Relaxed structures from a DFT study of these cases:
- an O vacancy with added 2 F near the interface of amorphous HfO2 on amorphous In3GaZn2O8
- an O vacancy near the interface of amorphous HfO2 on amorphous In3GaZn2O8

They can include metastable forms and reference structures, such as a clean host or a free molecule. Learned potentials proposed many of the starting structures, and made any amorphous part.

A periodic cell (F2Ga10Hf40In30O159Zn20), relaxed in r2SCAN:
261
Lattice="11 0 0 0 11 0 0 0 26.6804" pbc="T T T"
O 4.345 5.747 0.328
In 1.718 9.252 0.259
O 5.062 0.016 0.516
Ga 0.835 4.081 0.748
O 3.466 8.26 0.727
In 9.624 1.832 0.947
O 10.51 5.397 0.925
Zn 5.059 1.879 1.082
O 0.396 7.79 1.132
O 7.002 5.295 1.427
Zn 6.896 7.383 1.421
O 7.415 9.655 1.478
O 8.844 7.335 1.584
In 9.605 9.381 1.795
O 0.578 2.609 1.917
In 4.862 9.5 1.947
O 0.689 10.217 1.901
In 1.882 0.955 1.969
O 1.938 5.048 1.991
In 3.652 6.505 2.111
Zn 7.212 0.42 2.267
In 8.876 5.261 2.348
O 3.563 2.165 2.42
Zn 5.915 4.112 2.443
Ga 0.723 6.45 2.407
O 9.227 0.404 2.476
O 6.417 2.269 2.513
O 9.136 3.195 2.769
O 5.382 7.604 2.766
O 3.123 10.411 2.921
Zn 3.018 3.799 3.307
O 2.106 7.336 3.297
O 4.597 5.013 3.467
O 5.778 10.699 3.533
O 10.5 5.919 3.676
In 1.529 9.249 3.685
Zn 4.241 0.855 3.819
O 10.252 9.076 3.898
Zn 7.738 2.433 3.971
In 10.987 3.379 3.984
O 0.681 1.274 4.264
O 7.88 5.604 4.252
In 9.936 0.123 4.503
In 5.765 6.556 4.666
In 9.238 7.361 4.696
O 1.843 3.947 4.803
O 7.99 0.672 4.934
O 7.279 8.07 4.893
In 6.627 9.922 5.307
O 3.495 1.351 5.474
O 9.778 3.646 5.642
O 7.038 3.081 5.687
O 3.827 6.897 5.669
O 1.843 9.308 5.741
Ga 8.07 4.639 5.873
In 1.535 1.139 6.22
In 2.593 5.263 6.236
O 4.731 9.707 6.311
O 6.305 5.495 6.385
O 10.64 0.028 6.508
Ga 3.346 8.463 6.501
O 9.893 7.909 6.596
Ga 4.255 0.415 6.881
In 7.609 1.388 6.942
Zn 5.484 3.572 6.883
Zn 0.31 9.166 6.944
O 7.444 10.314 7.206
O 5.561 1.557 7.43
O 3.809 4.223 7.51
O 8.818 5.303 7.466
O 0.98 5.543 7.486
In 10.566 3.951 7.648
O 2.735 0.299 7.883
O 0.835 2.234 7.912
Ga 9.107 7.044 7.976
O 9.053 2.281 8.067
Zn 6.335 6.029 8.201
O 2.838 8.08 8.236
In 10.305 0.57 8.556
O 6.324 4.041 8.829
O 7.505 7.513 8.798
O 0.534 9.777 8.813
Zn 1.478 6.716 8.967
In 7.02 9.64 9.106
Zn 5.412 1.268 9.444
Zn 2.101 1.907 9.358
O 10.318 7.032 9.405
In 2.704 9.792 9.494
In 4.283 4.414 9.573
O 4.959 10.341 9.606
O 7.288 1.099 9.714
In 8.001 3.264 9.744
O 9.071 9.939 9.739
O 10.032 4.131 9.768
O 5.218 6.38 9.831
O 3.966 2.393 9.878
O 2.604 5.601 10.219
Ga 10.615 8.857 10.203
O 10.405 1.143 10.533
O 2.275 0.409 10.729
Ga 9.802 5.75 10.713
O 1.356 8.005 10.657
In 6.897 6.989 11.068
In 3.698 7.156 11.117
O 1.621 2.911 11.18
O 8.021 5.27 11.159
O 6.629 9.024 11.156
In 8.529 0.491 11.286
F 9.073 7.628 11.446
O 3.533 9.128 11.594
Ga 5.153 10.08 11.606
In 10.586 2.945 11.662
O 8.463 2.661 11.765
Zn 0.755 0.322 11.876
In 3.532 1.878 11.924
O 10.754 9.608 12.033
O 4.037 4.038 12.071
In 2.002 4.745 12.094
O 10.829 5.161 12.136
O 5.413 0.875 12.212
O 5.314 6.731 12.548
In 1.34 8.309 12.766
Zn 8.02 4.183 12.917
O 7.965 10.635 13.035
O 2.574 6.563 13.141
O 10.789 1.394 13.195
Ga 4.932 5.066 13.274
In 9.129 8.819 13.292
O 2.605 0.959 13.561
O 10.714 7.384 13.728
O 5.207 9.832 13.67
O 6.369 4.096 13.818
O 1.204 3.9 13.92
O 7.679 7.478 13.882
Zn 5.876 8.025 13.995
Hf 6.349 0.46 14.201
Zn 3.378 10.341 14.34
O 9.185 4.537 14.409
Hf 10.957 5.54 14.37
Hf 1.169 1.995 14.71
O 2.212 8.754 14.655
Zn 9.835 0.53 14.859
O 4.268 5.293 15
O 5.185 1.954 15.123
F 9.516 9.488 15.192
O 8.024 0.783 15.322
Hf 3.126 6.998 15.351
O 0.656 0.053 15.481
Zn 8.249 6.725 15.533
O 10.456 2.441 15.694
O 4.893 7.978 15.673
Hf 5.78 3.933 15.81
O 1.477 5.909 15.813
O 2.48 2.355 16.222
O 9.982 5.965 16.224
O 5.919 10.772 16.17
O 3.194 10.649 16.306
Hf 9.256 3.863 16.439
O 6.883 5.519 16.385
O 7.422 2.921 16.513
Hf 1.398 9.726 16.714
Hf 4.326 1.202 16.85
O 7.633 7.969 17.02
Hf 5.808 8.958 17.2
Hf 7.759 0.977 17.294
O 2.523 7.817 17.279
O 4.582 3.463 17.37
O 10.844 8.293 17.414
O 0.157 4.149 17.59
Hf 0.645 6.409 17.644
O 9.467 10.75 17.633
Hf 2.053 3.333 17.896
O 9.241 2.133 18.236
O 8.654 4.718 18.21
O 5.925 1.303 18.307
Hf 7.087 6.056 18.344
Hf 9.054 8.85 18.275
O 5.318 7.416 18.445
O 4.498 9.925 18.541
O 7.224 10.053 18.52
O 1.31 10.678 18.493
O 3.36 1.881 18.678
O 2.193 5.201 18.72
O 0.9 2.162 19.108
Hf 10.482 0.604 19.215
O 6.002 4.831 19.343
Hf 5.235 3.027 19.439
Hf 10.063 3.715 19.424
Hf 3.625 8.167 19.389
O 10.694 5.897 19.508
O 8.368 7.244 19.469
O 1.512 7.745 19.76
O 10.02 9.525 19.958
Hf 5.911 10.726 20.035
Hf 2.502 0.689 20.099
O 6.829 2.444 20.495
Hf 1.536 5.8 20.637
O 4.52 1.057 20.735
O 9.821 1.97 20.695
O 8.719 4.531 20.729
O 3.641 6.589 20.663
O 2.724 9.732 20.753
O 5.09 9.059 20.922
O 0.63 0.213 21.004
O 0.492 4.009 21.04
O 4.286 3.707 21.138
Hf 9.297 6.38 21.12
Hf 0.699 9.1 21.179
O 7.329 10.684 21.403
O 2.297 1.945 21.724
O 0.099 7.001 21.882
Hf 7.498 3.488 21.978
Hf 0.31 2.164 22.075
O 8.02 7.626 22.088
Hf 4.402 5.505 22.222
O 6.416 5.206 22.386
O 2.262 5.65 22.537
Hf 4.151 2.161 22.648
Hf 3.901 9.15 22.594
Hf 8.199 9.537 22.668
O 1.956 8.58 22.825
O 10.215 9.417 22.787
O 4.191 0.046 23.121
O 8.868 5.385 23.085
O 6.194 2.369 23.249
O 8.905 2.619 23.268
O 4.797 7.379 23.281
O 4.036 4.062 23.627
O 0.604 0.68 23.724
O 0.438 3.261 23.817
Hf 7.268 6.59 23.799
Hf 1.348 6.878 23.82
O 7.275 8.65 24.274
O 8.614 10.925 24.26
Hf 9.726 4.215 24.537
O 3.214 1.849 24.565
Hf 7.526 1.711 24.671
Hf 10.51 10.256 24.684
O 6.133 0.195 24.923
O 10.934 5.915 24.912
O 3.74 9.209 24.865
O 5.761 5.8 24.998
O 2.8 6.311 25.054
O 0.58 8.509 25.241
Hf 4.126 0.13 25.262
Hf 1.172 1.903 25.264
O 8.049 3.511 25.488
O 8.404 6.263 25.501
Hf 3.86 4.318 25.597
Hf 4.485 7.385 25.584
Hf 7.282 9.896 26.078
O 10.841 0.574 26.198
O 10.6 3.132 26.202
O 9.288 9.151 26.221
O 2.172 3.511 26.29
Zn 6.766 4.692 26.298
O 5.295 3.154 26.358
Hf 10.028 7.114 26.356
O 2.381 0.314 26.511
O 7.925 0.967 26.643
O 6.031 8.301 26.569

A periodic cell (F2Ga10Hf40In30O159Zn20), relaxed in r2SCAN:
261
Lattice="11 0 0 0 11 0 0 0 26.6804" pbc="T T T"
O 4.343 5.732 0.327
In 1.727 9.253 0.259
O 5.065 0.001 0.523
Ga 0.851 4.074 0.742
O 3.47 8.253 0.737
In 9.635 1.824 0.945
O 10.525 5.393 0.915
Zn 5.069 1.874 1.064
O 0.403 7.788 1.129
O 6.997 5.293 1.437
Zn 6.911 7.392 1.43
O 7.431 9.636 1.48
O 8.86 7.331 1.601
In 9.633 9.378 1.797
O 0.585 2.607 1.914
O 0.722 10.202 1.924
In 1.888 0.947 1.998
O 1.944 5.029 2.007
In 4.867 9.492 1.961
In 3.667 6.489 2.111
Zn 7.229 0.405 2.256
In 8.883 5.254 2.331
O 3.572 2.165 2.408
Ga 0.735 6.448 2.397
O 9.247 0.396 2.48
O 6.405 2.251 2.528
Zn 5.927 4.103 2.465
O 9.136 3.188 2.755
O 5.389 7.595 2.779
O 3.147 10.409 2.957
Zn 3.026 3.786 3.322
O 2.123 7.316 3.301
O 4.6 5.005 3.485
O 5.813 10.683 3.546
O 10.521 5.89 3.668
In 1.575 9.229 3.731
Zn 4.3 0.874 3.792
O 10.291 9.075 3.905
Zn 7.756 2.406 3.964
In 10.991 3.403 3.96
O 0.708 1.289 4.245
O 7.894 5.608 4.237
In 9.977 0.122 4.509
In 5.78 6.555 4.676
In 9.26 7.356 4.675
O 1.86 3.883 4.847
O 8.032 0.664 4.948
O 7.3 8.063 4.907
In 6.661 9.918 5.331
O 3.545 1.377 5.444
O 9.793 3.654 5.629
O 7.057 3.069 5.672
O 3.863 6.878 5.74
O 1.889 9.195 5.798
Ga 8.078 4.635 5.85
In 1.577 1.298 6.193
In 2.617 5.242 6.247
O 4.756 9.698 6.344
O 6.314 5.47 6.377
O 10.723 0.072 6.511
O 9.923 7.947 6.558
Ga 3.4 8.432 6.595
Ga 4.279 0.424 6.85
Zn 5.496 3.569 6.869
Zn 0.33 9.201 6.945
In 7.632 1.398 6.951
O 7.474 10.33 7.224
O 5.581 1.559 7.424
O 8.825 5.341 7.429
O 3.81 4.181 7.523
O 0.988 5.577 7.459
In 10.56 3.993 7.635
O 2.744 0.361 7.831
O 0.866 2.311 7.911
Ga 9.104 7.098 7.924
O 9.085 2.303 8.059
Zn 6.438 6.012 8.203
O 2.956 8.082 8.401
In 10.353 0.601 8.548
O 7.516 7.563 8.724
O 6.355 4.023 8.801
O 0.576 9.774 8.839
Zn 1.387 6.704 8.983
In 7.047 9.626 9.123
Zn 5.442 1.286 9.436
Zn 2.092 2.046 9.395
O 10.307 7.062 9.351
In 2.716 9.954 9.447
In 4.335 4.409 9.576
O 4.989 10.363 9.593
O 7.315 1.137 9.717
In 8.029 3.284 9.739
O 9.097 9.976 9.74
O 10.045 4.183 9.757
O 5.321 6.344 9.82
O 3.999 2.405 9.904
O 2.637 5.613 10.171
Ga 10.617 8.868 10.227
O 10.441 1.202 10.512
O 2.269 0.51 10.727
Ga 9.79 5.808 10.688
In 3.699 7.325 10.681
O 1.259 7.887 10.742
O 8.019 5.3 11.126
O 1.62 3.003 11.155
O 6.603 9.012 11.178
In 8.575 0.543 11.27
In 6.846 6.968 11.287
F 9.109 7.685 11.401
O 3.462 9.169 11.474
Ga 5.114 10.089 11.603
In 10.604 3.022 11.662
O 8.489 2.705 11.762
Zn 0.758 0.348 11.883
In 3.565 1.903 11.957
O 10.74 9.646 12.05
O 3.993 4.045 12.089
In 1.997 4.831 12.067
O 10.817 5.275 12.133
O 5.431 0.856 12.24
O 5.019 6.79 12.493
In 1.254 8.311 12.813
Zn 8.046 4.231 12.909
O 8.063 10.668 13.035
O 10.758 1.458 13.154
Ga 4.876 5.111 13.26
In 8.977 8.804 13.267
O 2.119 6.454 13.44
O 2.533 0.969 13.533
O 7.576 7.251 13.592
O 5.061 9.795 13.607
O 6.364 4.2 13.757
O 1.127 3.871 13.886
O 10.539 7.568 13.928
Zn 5.791 7.999 13.968
Hf 6.342 0.293 14.275
Zn 3.311 10.357 14.336
O 9.22 4.608 14.39
Hf 0.026 5.633 14.379
Zn 9.752 0.728 14.726
Hf 1.144 2.025 14.698
O 2.181 8.757 14.676
O 4.233 5.277 14.995
F 7.191 9.337 15.046
O 5.207 1.931 15.064
O 8.023 0.703 15.376
Zn 8.19 6.625 15.38
Hf 3.057 6.96 15.381
O 0.428 10.926 15.369
O 10.421 2.439 15.692
Hf 5.791 3.888 15.741
O 4.832 7.936 15.653
O 1.469 5.81 15.931
O 2.429 2.418 16.205
O 9.984 5.976 16.224
O 5.745 10.845 16.239
O 6.909 5.466 16.341
O 3.047 10.767 16.268
Hf 9.252 3.908 16.426
O 7.448 2.899 16.461
Hf 1.332 9.744 16.672
Hf 4.303 1.241 16.838
O 7.699 7.84 17.026
Hf 5.89 8.929 17.068
Hf 7.768 0.988 17.333
O 4.629 3.422 17.321
O 2.462 7.828 17.276
O 10.786 8.308 17.367
O 0.101 4.128 17.619
O 9.463 10.716 17.637
Hf 0.602 6.432 17.683
Hf 1.994 3.344 17.904
O 8.629 4.689 18.217
O 5.933 1.304 18.338
O 9.214 2.099 18.281
Hf 7.088 6.046 18.312
Hf 9.023 8.822 18.31
O 5.335 7.431 18.366
O 4.5 9.893 18.471
O 7.22 10.021 18.453
O 1.271 10.686 18.469
O 3.339 1.912 18.674
O 2.169 5.19 18.734
O 0.872 2.151 19.12
Hf 10.466 0.575 19.228
O 5.95 4.854 19.307
Hf 3.635 8.159 19.319
Hf 5.234 3.037 19.428
Hf 10.036 3.692 19.447
O 10.666 5.888 19.523
O 8.335 7.221 19.5
O 1.481 7.728 19.733
O 10.012 9.499 19.974
Hf 5.874 10.684 19.973
Hf 2.491 0.684 20.078
O 6.815 2.493 20.513
Hf 1.526 5.799 20.641
O 3.628 6.592 20.639
O 4.513 1.025 20.716
O 9.815 1.952 20.724
O 8.707 4.526 20.745
O 2.715 9.717 20.714
O 5.07 9.026 20.877
O 0.631 0.195 21.002
O 0.484 4.002 21.045
O 4.274 3.696 21.131
Hf 9.283 6.374 21.138
Hf 0.701 9.084 21.17
O 7.319 10.639 21.33
O 2.3 1.927 21.714
O 0.093 6.997 21.89
Hf 7.488 3.502 22.009
Hf 0.319 2.153 22.076
O 8.021 7.632 22.107
Hf 4.393 5.501 22.193
O 6.405 5.218 22.384
O 2.264 5.654 22.535
Hf 4.154 2.145 22.633
Hf 3.902 9.134 22.561
Hf 8.187 9.552 22.656
O 1.957 8.578 22.814
O 10.202 9.42 22.785
O 4.204 0.023 23.112
O 8.847 5.376 23.103
O 6.189 2.365 23.266
O 8.894 2.618 23.296
O 4.794 7.376 23.272
O 4.033 4.055 23.611
O 0.606 0.672 23.727
O 0.441 3.25 23.817
Hf 7.254 6.601 23.805
Hf 1.349 6.88 23.82
O 7.257 8.665 24.27
O 8.605 10.933 24.26
O 3.216 1.831 24.549
Hf 9.732 4.2 24.54
Hf 7.516 1.719 24.696
Hf 10.501 10.251 24.679
O 6.13 0.194 24.935
O 10.927 5.915 24.901
O 3.727 9.198 24.867
O 5.752 5.793 24.999
O 2.798 6.306 25.056
O 0.581 8.506 25.239
Hf 4.126 0.115 25.255
Hf 1.182 1.889 25.268
O 8.063 3.514 25.521
O 8.39 6.29 25.513
Hf 3.873 4.309 25.581
Hf 4.478 7.382 25.587
Hf 7.28 9.886 26.079
O 10.846 0.561 26.203
O 10.614 3.122 26.202
O 9.289 9.148 26.22
O 5.312 3.137 26.333
O 2.185 3.507 26.281
Zn 6.768 4.701 26.303
Hf 10.032 7.114 26.349
O 2.389 0.315 26.516
O 6.033 8.289 26.572
O 7.922 0.959 26.664

A periodic cell (F2Ga10Hf40In30O159Zn20), relaxed in r2SCAN:
261
Lattice="11 0 0 0 11 0 0 0 26.6804" pbc="T T T"
O 4.333 5.74 0.331
In 1.713 9.251 0.258
O 5.044 0.021 0.514
Ga 0.838 4.084 0.74
O 3.463 8.26 0.726
In 9.623 1.838 0.945
O 10.511 5.399 0.918
Zn 5.052 1.887 1.078
O 0.387 7.798 1.131
O 7 5.301 1.427
Zn 6.896 7.39 1.415
O 7.407 9.656 1.471
O 8.842 7.342 1.576
In 9.604 9.388 1.792
O 0.575 2.615 1.908
In 4.861 9.51 1.95
O 0.693 10.226 1.9
In 1.882 0.964 1.969
O 1.935 5.05 1.991
In 3.654 6.508 2.115
Zn 7.213 0.432 2.246
In 8.877 5.276 2.348
O 3.561 2.179 2.418
Ga 0.725 6.459 2.401
O 9.226 0.41 2.47
O 6.42 2.287 2.498
Zn 5.91 4.128 2.453
O 9.141 3.211 2.772
O 5.384 7.614 2.76
O 3.127 10.422 2.924
Zn 3.022 3.807 3.325
O 2.107 7.346 3.292
O 4.598 5.029 3.479
O 5.788 10.722 3.524
O 10.504 5.935 3.671
In 1.531 9.259 3.687
Zn 4.245 0.866 3.817
O 10.257 9.1 3.893
Zn 7.734 2.455 3.962
In 10.993 3.413 3.981
O 7.891 5.643 4.249
O 0.685 1.311 4.258
In 9.948 0.148 4.503
In 5.778 6.596 4.666
In 9.248 7.39 4.695
O 1.847 3.978 4.819
O 8.008 0.715 4.936
O 7.292 8.114 4.885
In 6.647 9.969 5.307
O 3.504 1.392 5.464
O 7.062 3.126 5.679
O 9.805 3.711 5.651
O 3.841 6.946 5.658
O 1.852 9.342 5.739
Ga 8.091 4.683 5.875
In 1.545 1.198 6.215
In 2.604 5.317 6.236
O 4.747 9.758 6.301
O 6.323 5.541 6.381
O 10.658 0.08 6.512
Ga 3.365 8.513 6.494
O 9.919 7.96 6.583
Ga 4.267 0.46 6.877
Zn 5.497 3.619 6.864
In 7.638 1.446 6.951
Zn 0.331 9.22 6.966
O 7.471 10.372 7.196
O 5.578 1.604 7.407
O 3.825 4.273 7.5
O 8.828 5.364 7.473
O 1.008 5.623 7.504
In 10.604 4.018 7.645
O 2.746 0.351 7.878
O 0.868 2.293 7.916
Ga 9.126 7.113 7.967
O 9.087 2.347 8.071
Zn 6.396 6.071 8.2
O 2.869 8.142 8.23
In 10.337 0.631 8.564
O 6.347 4.076 8.788
O 7.521 7.606 8.77
O 0.543 9.831 8.836
Zn 1.518 6.797 8.989
In 7.034 9.731 9.098
Zn 2.151 1.953 9.348
Zn 5.442 1.342 9.42
O 10.292 7.12 9.418
In 2.703 9.838 9.493
In 4.333 4.48 9.556
O 4.967 10.417 9.586
O 7.314 1.161 9.685
In 8.043 3.373 9.732
O 9.087 10.013 9.746
O 10.123 4.197 9.755
O 4 2.463 9.869
O 5.321 6.418 9.863
O 2.693 5.705 10.211
Ga 10.599 8.918 10.258
O 10.457 1.189 10.547
O 1.329 8.042 10.647
O 2.34 0.478 10.742
Ga 9.841 5.823 10.702
O 8.068 5.326 11.026
In 7.048 7.103 11.022
O 6.642 9.117 11.146
O 1.683 2.985 11.215
In 3.867 7.193 11.161
In 8.542 0.555 11.265
O 3.544 9.16 11.547
In 10.63 3.015 11.611
F 9.116 7.756 11.583
Ga 5.151 10.153 11.571
O 8.519 2.74 11.724
Zn 0.812 0.396 11.886
In 3.605 1.953 11.92
O 4.11 4.127 12.049
In 2.064 4.852 12.056
O 10.888 5.246 12.113
O 10.841 9.701 12.066
O 5.46 0.92 12.21
O 5.556 6.782 12.608
In 1.427 8.364 12.729
Zn 8.139 4.181 12.999
O 2.74 6.641 13.082
O 8.116 10.817 13.088
O 10.891 1.513 13.225
Ga 5.051 5.105 13.268
O 2.628 1.045 13.575
F 8.69 6.086 13.637
O 5.172 9.872 13.62
In 9.454 9.102 13.666
O 6.441 4.068 13.809
O 10.852 7.507 13.824
O 1.285 4.067 13.908
Zn 5.961 8.121 14.009
Hf 6.383 0.402 14.225
Hf 10.793 5.575 14.304
Zn 3.392 10.386 14.346
O 9.514 3.921 14.427
Hf 1.296 2.249 14.602
O 7.757 8.386 14.556
O 2.296 8.77 14.624
Zn 9.843 0.752 14.804
O 4.285 5.25 14.965
O 5.217 1.907 15.093
O 10.87 10.101 15.17
Hf 3.108 6.952 15.282
O 8.054 0.52 15.45
Zn 8.16 6.774 15.553
O 4.86 7.938 15.645
O 1.388 5.931 15.729
Hf 5.822 3.876 15.783
O 10.762 2.117 15.907
O 5.754 10.706 16.147
O 2.563 2.51 16.165
O 9.873 5.833 16.159
O 2.851 10.835 16.216
O 7.484 2.824 16.438
Hf 9.372 3.66 16.441
O 6.844 5.495 16.363
Hf 1.225 9.582 16.592
Hf 4.283 1.17 16.814
O 2.352 7.828 17.19
O 7.579 7.848 17.193
Hf 5.781 8.875 17.186
Hf 7.744 0.908 17.361
O 4.679 3.38 17.368
O 10.679 8.177 17.424
O 0.147 4.111 17.582
Hf 0.571 6.343 17.578
O 9.406 10.656 17.707
Hf 2.028 3.301 17.895
O 9.259 2.083 18.205
O 8.636 4.628 18.165
O 5.895 1.239 18.31
Hf 7.101 5.96 18.343
O 5.204 7.366 18.409
Hf 8.977 8.775 18.399
O 1.186 10.611 18.402
O 4.422 9.9 18.473
O 7.16 10.003 18.523
O 3.327 1.841 18.632
O 2.167 5.177 18.677
O 0.887 2.121 19.115
Hf 10.472 0.543 19.201
Hf 5.222 2.979 19.429
Hf 10.039 3.678 19.443
O 5.969 4.793 19.37
Hf 3.583 8.156 19.382
O 10.666 5.851 19.503
O 8.311 7.146 19.548
O 1.484 7.727 19.763
O 9.962 9.462 20.046
Hf 5.853 10.686 20.015
Hf 2.461 0.663 20.064
O 6.816 2.397 20.486
Hf 1.518 5.783 20.616
O 3.604 6.555 20.645
O 4.477 1.034 20.707
O 9.8 1.942 20.688
O 8.69 4.488 20.722
O 2.685 9.724 20.744
O 5.028 9.011 20.873
O 0.604 0.177 20.985
O 0.474 3.983 21.036
O 4.261 3.673 21.128
Hf 9.287 6.329 21.159
Hf 0.68 9.067 21.194
O 7.266 10.623 21.388
O 2.273 1.905 21.701
O 0.094 6.972 21.886
Hf 7.463 3.458 21.974
Hf 0.291 2.132 22.066
O 8.027 7.606 22.112
Hf 4.383 5.479 22.197
O 6.398 5.186 22.386
O 2.244 5.625 22.524
Hf 4.124 2.136 22.634
Hf 3.884 9.126 22.589
Hf 8.192 9.523 22.663
O 1.949 8.557 22.829
O 10.21 9.392 22.811
O 4.19 0.022 23.107
O 8.846 5.359 23.084
O 6.168 2.344 23.243
O 8.875 2.602 23.265
O 4.789 7.362 23.265
O 4.02 4.043 23.615
O 0.59 0.664 23.718
O 0.417 3.239 23.803
Hf 7.245 6.58 23.8
Hf 1.339 6.851 23.813
O 7.255 8.648 24.265
O 8.6 10.918 24.254
O 3.194 1.824 24.544
Hf 9.716 4.195 24.532
Hf 7.506 1.704 24.675
Hf 10.496 10.242 24.69
O 6.121 0.185 24.925
O 10.92 5.898 24.904
O 3.729 9.196 24.858
O 5.742 5.787 25.001
O 2.795 6.295 25.047
O 0.572 8.494 25.243
Hf 4.115 0.117 25.255
Hf 1.162 1.892 25.257
O 8.039 3.505 25.488
O 8.39 6.272 25.494
Hf 3.858 4.314 25.585
Hf 4.473 7.378 25.59
Hf 7.276 9.888 26.071
O 10.832 0.572 26.197
O 10.596 3.132 26.196
O 9.28 9.149 26.217
O 5.292 3.141 26.335
O 2.168 3.505 26.276
Zn 6.758 4.685 26.303
Hf 10.024 7.11 26.349
O 2.373 0.31 26.504
O 7.918 0.964 26.644
O 6.026 8.293 26.559
